Relaxed surfaces of Nb3Ir (P4/mmm)

Miller indices refer to the conventional cell with roughly a = 9.0 Å, c = 3.3 Å. A slab's termination, or an adsorbate's site, needn't be the most stable one. Unless it was free, the lattice is the bulk crystal's, which may come from another functional.

A (100) slab (8 Ir and 24 Nb atoms), relaxed in r2SCAN with the first 16 atoms held:
32
Lattice="3.3536 0 0 0 9.0041 0 0 0 30.628" pbc="T T F"
Nb 0 0 11.892
Nb 1.677 2.18 11.892
Nb 0 4.502 11.892
Nb 1.677 6.824 11.892
Ir 1.677 0 14.234
Nb 0 2.217 14.177
Nb 1.677 4.502 14.214
Nb 0 6.787 14.177
Nb 0 0 16.394
Ir 1.677 2.16 16.394
Nb 0 4.502 16.394
Ir 1.677 6.844 16.394
Ir 1.677 0 18.554
Nb 0 2.217 18.611
Nb 1.677 4.502 18.574
Nb 0 6.787 18.611
Nb 0 0 7.299
Nb 0 4.502 7.355
Ir 1.677 2.176 7.539
Ir 1.677 6.828 7.539
Ir 1.677 0 9.518
Nb 0 2.197 9.578
Nb 1.677 4.502 9.562
Nb 0 6.807 9.578
Nb 0 0 20.899
Nb 1.677 2.241 20.893
Nb 0 4.502 20.917
Nb 1.677 6.763 20.893
Ir 1.677 0 22.944
Nb 0 2.2 23.168
Nb 1.677 4.502 23.227
Nb 0 6.804 23.168

A (221) slab (20 Ir and 60 Nb atoms), relaxed in r2SCAN with the first 16 atoms held:
80
Lattice="11.2277 0 0 4.0068 10.4884 0 0 0 24.1086" pbc="T T F"
Nb 9.971 1.128 12.018
Ir 11.958 6.378 12.008
Nb 4.612 8.912 12.018
Ir 10.226 8.895 12.008
Nb 13.006 8.954 12.02
Nb 1.607 1.106 12.054
Nb 4.471 1.085 12.09
Nb 7.221 1.106 12.054
Nb 5.443 3.747 12.089
Nb 2.609 3.789 12.09
Ir 8.223 3.806 12.101
Nb 11.002 3.768 12.054
Ir 6.49 6.323 12.101
Nb 3.61 6.351 12.054
Nb 9.224 6.351 12.054
Nb 7.446 8.933 12.054
Nb 13.184 9.077 7.289
Nb 7.382 1.157 7.444
Nb 3.715 6.483 7.444
Nb 9.462 6.514 7.408
Nb 1.668 1.149 7.47
Nb 4.566 1.179 7.477
Nb 2.731 3.844 7.477
Nb 8.432 3.835 7.502
Nb 11.161 3.822 7.462
Nb 5.594 3.851 7.525
Nb 6.592 6.509 7.502
Nb 7.553 9.063 7.462
Ir 10.146 1.181 7.648
Ir 4.724 9.056 7.648
Ir 12.201 6.549 7.671
Ir 10.471 9.061 7.671
Ir 10.308 5.299 9.626
Ir 8.629 7.738 9.626
Ir 14.078 7.864 9.594
Ir 12.37 10.345 9.594
Nb 9.237 2.554 9.749
Nb 11.997 2.555 9.73
Nb 5.682 7.718 9.749
Nb 6.668 10.295 9.73
Nb 15.038 10.353 9.736
Nb 3.625 2.496 9.751
Nb 6.493 2.476 9.751
Nb 4.63 5.182 9.751
Nb 7.53 5.184 9.772
Nb 13.033 5.194 9.759
Nb 11.377 7.833 9.806
Nb 9.503 10.321 9.759
Nb 8.945 2.38 14.35
Nb 7.072 4.868 14.303
Nb 5.415 7.507 14.35
Nb 10.919 7.517 14.337
Nb 3.41 2.348 14.373
Nb 11.781 2.406 14.379
Nb 12.766 4.983 14.36
Nb 13.819 7.52 14.358
Nb 6.452 10.146 14.379
Nb 9.211 10.147 14.36
Nb 11.956 10.226 14.358
Nb 14.824 10.206 14.358
Ir 6.078 2.356 14.515
Ir 4.37 4.837 14.515
Ir 9.819 4.963 14.483
Ir 8.14 7.402 14.483
Ir 7.977 3.641 16.438
Ir 6.248 6.153 16.438
Ir 4.296 1.031 16.46
Ir 2.497 3.645 16.46
Nb 9.876 1.034 16.632
Nb 1.546 1.064 16.639
Nb 10.895 3.639 16.647
Nb 11.857 6.192 16.606
Nb 12.855 8.85 16.583
Nb 4.49 8.857 16.632
Nb 7.287 8.879 16.647
Nb 10.016 8.866 16.606
Nb 7.06 1.056 16.665
Nb 3.506 6.218 16.665
Nb 8.986 6.187 16.7
Nb 5.264 3.624 16.82

A (211) slab (16 Ir and 48 Nb atoms), relaxed in r2SCAN with the first 24 atoms held:
64
Lattice="9.6083 0 0 -2.3411 10.9809 0 0 0 24.513" pbc="T T F"
Nb -0.263 2.223 10.623
Ir -0.902 4.929 10.626
Nb -2.054 10.423 10.631
Nb -1.434 7.658 10.661
Ir 6.682 2.726 11.244
Nb 6.097 5.397 11.296
Ir 5.511 8.067 11.348
Nb 4.926 10.887 11.296
Nb 4.019 3.136 11.93
Nb 4.639 0.37 11.96
Ir 3.487 5.865 11.966
Nb 2.848 8.571 11.969
Nb 1.293 3.609 12.544
Nb 1.878 0.806 12.584
Nb 0.707 6.296 12.584
Nb 0.122 8.983 12.625
Nb 8.725 1.241 13.208
Nb 8.174 4.022 13.199
Ir 7.536 6.728 13.203
Nb 7.004 9.457 13.238
Ir 5.511 4.525 13.821
Nb 6.097 1.705 13.873
Nb 4.926 7.196 13.873
Ir 4.341 9.866 13.925
Nb 3.449 0.005 7.547
Nb 1.76 8.17 7.596
Nb 2.894 2.766 7.664
Nb 2.347 5.519 7.675
Nb 0.776 0.506 8.127
Nb -0.326 5.918 8.136
Nb -0.942 8.656 8.123
Ir 0.295 3.224 8.316
Nb 7.173 3.648 8.68
Nb 6.047 9.119 8.719
Ir 7.833 0.938 8.908
Ir 6.673 6.298 8.944
Nb 5.171 1.358 9.296
Ir 4.631 4.015 9.339
Nb 4.031 6.818 9.32
Nb 3.413 9.6 9.375
Nb 2.468 1.79 10.009
Nb 1.873 4.559 10.047
Nb 0.683 9.991 10.024
Nb 1.268 7.229 10.056
Ir 2.329 7.522 14.351
Nb 3.456 2.125 14.486
Nb 2.834 4.834 14.523
Nb 1.685 10.277 14.543
Nb 0.712 2.488 15.175
Nb 0.157 5.363 15.182
Nb -1.076 10.727 15.203
Nb -0.448 8.092 15.344
Ir 6.446 8.418 15.572
Nb 8.134 0.092 15.799
Nb 7.575 2.991 15.75
Nb 7.091 5.774 15.762
Ir 4.472 6.133 16.134
Ir 5.52 0.706 16.241
Nb 5.041 3.41 16.409
Nb 3.796 8.857 16.493
Nb 2.437 3.76 16.922
Nb 2.009 6.977 16.857
Ir 1.188 9.528 16.878
Nb 2.991 1.139 16.978

A (201) slab (16 Ir and 48 Nb atoms), relaxed in r2SCAN with the first 32 atoms held:
64
Lattice="9.0041 0 0 0 11.2277 0 0 0 24.2676" pbc="T T F"
Nb 2.217 0.225 10.079
Nb 6.787 0.225 10.079
Ir 2.16 3.005 10.1
Ir 6.844 3.005 10.1
Nb 2.217 5.785 10.12
Nb 6.787 5.785 10.12
Nb 2.18 8.619 10.1
Nb 6.824 8.619 10.1
Ir 0 1.273 11.39
Nb 4.502 1.257 11.402
Nb 0 4.007 11.444
Nb 4.502 4.007 11.444
Nb 0 9.621 11.444
Nb 4.502 9.621 11.444
Ir 0 6.741 11.499
Nb 4.502 6.757 11.487
Nb 2.217 2.229 12.769
Nb 6.787 2.229 12.769
Ir 2.16 5.009 12.789
Ir 6.844 5.009 12.789
Nb 2.217 7.788 12.809
Nb 6.787 7.788 12.809
Nb 2.18 10.622 12.789
Nb 6.824 10.622 12.789
Nb 0 0.396 14.134
Nb 4.502 0.396 14.134
Ir 0 3.276 14.08
Nb 4.502 3.26 14.092
Nb 0 6.01 14.134
Nb 4.502 6.01 14.134
Ir 0 8.744 14.188
Nb 4.502 8.761 14.176
Nb 2.114 9.479 7.522
Nb 6.89 9.479 7.522
Nb 2.185 3.69 7.61
Nb 6.819 3.69 7.61
Nb 2.157 6.61 7.568
Nb 6.847 6.61 7.568
Ir 2.218 0.948 7.66
Ir 6.787 0.948 7.66
Nb 0 1.881 8.619
Nb 4.502 1.996 8.64
Ir 0 4.615 8.719
Nb 4.502 4.785 8.744
Ir 0 10.344 8.732
Nb 4.502 10.468 8.703
Nb 0 7.543 8.825
Nb 4.502 7.688 8.774
Nb 2.243 1.444 15.459
Nb 6.761 1.444 15.459
Nb 2.217 4.279 15.482
Nb 6.787 4.279 15.482
Nb 2.213 9.831 15.529
Nb 6.791 9.831 15.529
Ir 2.199 7.164 15.578
Ir 6.805 7.164 15.578
Ir 0 5.323 16.507
Ir 0 10.956 16.542
Nb 0 2.509 16.63
Nb 4.502 5.262 16.625
Nb 4.502 7.981 16.625
Nb 4.502 2.537 16.659
Nb 0 7.977 16.717
Nb 4.502 10.822 16.717
